Relaxed crystal structures

NdSb3Se6 (P21/m), relaxed in r2SCAN+rVV10:
{"group": "P2_1/m", "cell": {"a": 12.029, "b": 4.015, "c": 12.081, "beta": 103.42}, "sites": [["Nd", "2e", 0.187, 0.25, 0.0307], ["Sb", "2e", 0.3376, 0.25, 0.4276], ["Sb", "2e", 0.5947, 0.25, 0.1552], ["Sb", "2e", 0.9672, 0.25, 0.6979], ["Se", "2e", 0.1233, 0.25, 0.4592], ["Se", "2e", 0.2546, 0.25, 0.7935], ["Se", "2e", 0.6047, 0.25, 0.4227], ["Se", "2e", 0.6168, 0.25, 0.9447], ["Se", "2e", 0.7802, 0.25, 0.7721], ["Se", "2e", 0.9654, 0.25, 0.1141]]}
